Relaxed structures: BaPo

Films of BaPo with (110) faces were cut to different thicknesses. Each has the bulk's composition, and bare surfaces. The in-plane lattice was held at the bulk's, and all atoms relaxed.

The (110) surface of BaPo (Fm-3m), 5.0 Å film, relaxed in HSE06:
4
Lattice="5.0786 0 0 0 7.1823 0 0 0 15.5027" pbc="T T F"
Po 2.539 0 6.444
Ba 2.539 3.591 6.81
Ba 0 0 8.693
Po 0 3.591 9.059

The (110) surface of BaPo (Fm-3m), 5.0 Å film, relaxed in PBEsol:
4
Lattice="5.0051 0 0 0 7.0783 0 0 0 15.5027" pbc="T T F"
Po 2.503 0 6.474
Ba 2.503 3.539 6.785
Ba 0 0 8.718
Po 0 3.539 9.029

The (110) surface of BaPo (Fm-3m), 5.0 Å film, relaxed in r2SCAN:
4
Lattice="5.0922 0 0 0 7.2014 0 0 0 15.5027" pbc="T T F"
Po 2.546 0 6.448
Ba 2.546 3.601 6.797
Ba 0 0 8.706
Po 0 3.601 9.054

The (110) surface of BaPo (Fm-3m), 7.5 Å film, relaxed in HSE06:
6
Lattice="5.0786 0 0 0 7.1823 0 0 0 18.0055" pbc="T T F"
Po 2.539 0 6.457
Ba 2.539 3.591 6.622
Ba 0 0 9.003
Po 0 3.591 9.003
Ba 2.539 3.591 11.383
Po 2.539 0 11.548

The (110) surface of BaPo (Fm-3m), 7.5 Å film, relaxed in PBEsol:
6
Lattice="5.0051 0 0 0 7.0783 0 0 0 18.0055" pbc="T T F"
Po 2.503 0 6.494
Ba 2.503 3.539 6.64
Ba 0 0 9.003
Po 0 3.539 9.003
Ba 2.503 3.539 11.365
Po 2.503 0 11.511

The (110) surface of BaPo (Fm-3m), 7.5 Å film, relaxed in r2SCAN:
6
Lattice="5.0922 0 0 0 7.2014 0 0 0 18.0055" pbc="T T F"
Po 2.546 0 6.453
Ba 2.546 3.601 6.611
Ba 0 0 9.003
Po 0 3.601 9.003
Ba 2.546 3.601 11.395
Po 2.546 0 11.552

The (110) surface of BaPo (Fm-3m), 10.0 Å film, relaxed in HSE06:
8
Lattice="5.0786 0 0 0 7.1823 0 0 0 20.5082" pbc="T T F"
Po 2.539 0 6.416
Ba 2.539 3.591 6.68
Ba 0 0 8.814
Po 0 3.591 8.996
Po 2.539 0 11.513
Ba 2.539 3.591 11.694
Ba 0 0 13.828
Po 0 3.591 14.092

The (110) surface of BaPo (Fm-3m), 10.0 Å film, relaxed in PBEsol:
8
Lattice="5.0051 0 0 0 7.0783 0 0 0 20.5082" pbc="T T F"
Po 2.503 0 6.481
Ba 2.503 3.539 6.709
Ba 0 0 8.859
Po 0 3.539 9.015
Po 2.503 0 11.493
Ba 2.503 3.539 11.649
Ba 0 0 13.799
Po 0 3.539 14.027

The (110) surface of BaPo (Fm-3m), 10.0 Å film, relaxed in r2SCAN:
8
Lattice="5.0922 0 0 0 7.2014 0 0 0 20.5082" pbc="T T F"
Po 2.546 0 6.413
Ba 2.546 3.601 6.664
Ba 0 0 8.819
Po 0 3.601 8.993
Po 2.546 0 11.515
Ba 2.546 3.601 11.689
Ba 0 0 13.844
Po 0 3.601 14.095

The (110) surface of BaPo (Fm-3m), 12.5 Å film, relaxed in HSE06:
10
Lattice="5.0786 0 0 0 7.1823 0 0 0 23.011" pbc="T T F"
Po 2.539 0 6.414
Ba 2.539 3.591 6.62
Ba 0 0 8.874
Po 0 3.591 8.956
Po 2.539 0 11.505
Ba 2.539 3.591 11.505
Ba 0 0 14.137
Po 0 3.591 14.055
Ba 2.539 3.591 16.391
Po 2.539 0 16.597

The (110) surface of BaPo (Fm-3m), 12.5 Å film, relaxed in PBEsol:
10
Lattice="5.0051 0 0 0 7.0783 0 0 0 23.011" pbc="T T F"
Po 2.503 0 6.491
Ba 2.503 3.539 6.671
Ba 0 0 8.924
Po 0 3.539 8.995
Po 2.503 0 11.505
Ba 2.503 3.539 11.505
Po 0 3.539 14.016
Ba 0 0 14.087
Ba 2.503 3.539 16.34
Po 2.503 0 16.52

The (110) surface of BaPo (Fm-3m), 12.5 Å film, relaxed in r2SCAN:
10
Lattice="5.0922 0 0 0 7.2014 0 0 0 23.011" pbc="T T F"
Po 2.546 0 6.405
Ba 2.546 3.601 6.602
Ba 0 0 8.87
Po 0 3.601 8.951
Po 2.546 0 11.505
Ba 2.546 3.601 11.505
Ba 0 0 14.141
Po 0 3.601 14.06
Ba 2.546 3.601 16.409
Po 2.546 0 16.606
